Relaxed surfaces of Ta2Zn3Se3 (Pmc21)

Miller indices refer to the conventional cell with roughly a = 23.0 Å, b = 6.8 Å, c = 6.6 Å. A slab's termination, or an adsorbate's site, needn't be the most stable one. Unless it was free, the lattice is the bulk crystal's, which may come from another functional.

A (100) slab (18 Se, 12 Ta and 18 Zn atoms), relaxed in r2SCAN with the first 24 atoms held:
48
Lattice="6.6146 0 0 0 6.904 0 0 0 35.0317" pbc="T T F"
Zn 6.578 1.147 13.453
Se 4.112 1.158 13.453
Se 0.805 5.746 13.453
Zn 3.27 5.757 13.453
Zn 3.269 2.309 15.45
Zn 6.577 4.595 15.45
Se 0.804 2.291 15.455
Se 4.112 4.613 15.455
Zn 6.566 1.126 17.442
Zn 3.259 5.778 17.442
Se 4.112 1.163 17.455
Se 0.805 5.741 17.455
Zn 3.226 2.415 19.35
Zn 6.534 4.489 19.35
Se 0.793 2.226 19.457
Se 4.1 4.678 19.457
Se 3.784 1.723 21.791
Se 0.476 5.181 21.791
Zn 0.479 1.728 21.854
Zn 3.786 5.176 21.854
Ta 5.442 0.003 23.151
Ta 5.437 3.445 23.225
Ta 2.13 3.459 23.225
Ta 2.134 6.901 23.151
Se 0.746 2.212 7.317
Se 4.053 4.692 7.317
Zn 2.984 2.674 7.944
Zn 6.291 4.23 7.944
Zn 6.587 1.178 9.374
Zn 3.28 5.726 9.374
Se 4.098 1.152 9.456
Se 0.791 5.752 9.456
Se 0.793 2.286 11.439
Se 4.1 4.618 11.439
Zn 3.264 2.305 11.468
Zn 6.571 4.599 11.468
Ta 0.472 1.717 24.688
Ta 3.779 1.716 24.697
Ta 0.471 5.188 24.697
Ta 3.779 5.187 24.688
Ta 5.429 0.002 26.237
Ta 5.428 3.449 26.228
Ta 2.12 3.455 26.228
Ta 2.121 6.902 26.237
Zn 0.47 1.727 27.499
Se 3.772 1.726 27.483
Se 0.465 5.178 27.483
Zn 3.778 5.177 27.499

A (100) slab (18 Se, 12 Ta and 18 Zn atoms), relaxed in r2SCAN with the first 24 atoms held:
48
Lattice="6.6146 0 0 0 6.904 0 0 0 35.4708" pbc="T T F"
Zn 3.269 2.309 13.448
Zn 6.577 4.595 13.448
Se 0.804 2.291 13.453
Se 4.112 4.613 13.453
Zn 6.566 1.126 15.44
Zn 3.259 5.778 15.44
Se 4.112 1.163 15.453
Se 0.805 5.741 15.453
Zn 3.226 2.415 17.348
Zn 6.534 4.489 17.348
Se 0.793 2.226 17.455
Se 4.1 4.678 17.455
Se 3.784 1.723 19.789
Se 0.476 5.181 19.789
Zn 0.479 1.728 19.852
Zn 3.786 5.176 19.852
Ta 5.442 0.003 21.15
Ta 2.134 6.901 21.15
Ta 5.437 3.445 21.223
Ta 2.13 3.459 21.223
Ta 0.476 1.71 22.684
Ta 3.783 1.711 22.684
Ta 0.476 5.193 22.684
Ta 3.784 5.194 22.684
Se 4.056 1.239 7.317
Se 0.749 5.665 7.317
Zn 6.293 0.778 7.948
Zn 2.986 6.126 7.948
Zn 3.282 2.273 9.374
Zn 6.589 4.631 9.374
Se 0.794 2.302 9.456
Se 4.101 4.602 9.456
Se 4.101 1.166 11.439
Se 0.794 5.738 11.439
Zn 6.573 1.148 11.468
Zn 3.265 5.756 11.468
Ta 2.127 0.001 24.206
Ta 5.434 3.449 24.186
Ta 2.127 3.455 24.186
Ta 5.434 6.903 24.206
Se 3.78 1.7 25.439
Se 0.472 5.204 25.439
Zn 0.472 1.76 25.606
Zn 3.78 5.144 25.606
Zn 2.131 3.453 27.134
Zn 5.438 3.451 27.134
Se 0.477 1.991 28.047
Se 3.785 4.913 28.047
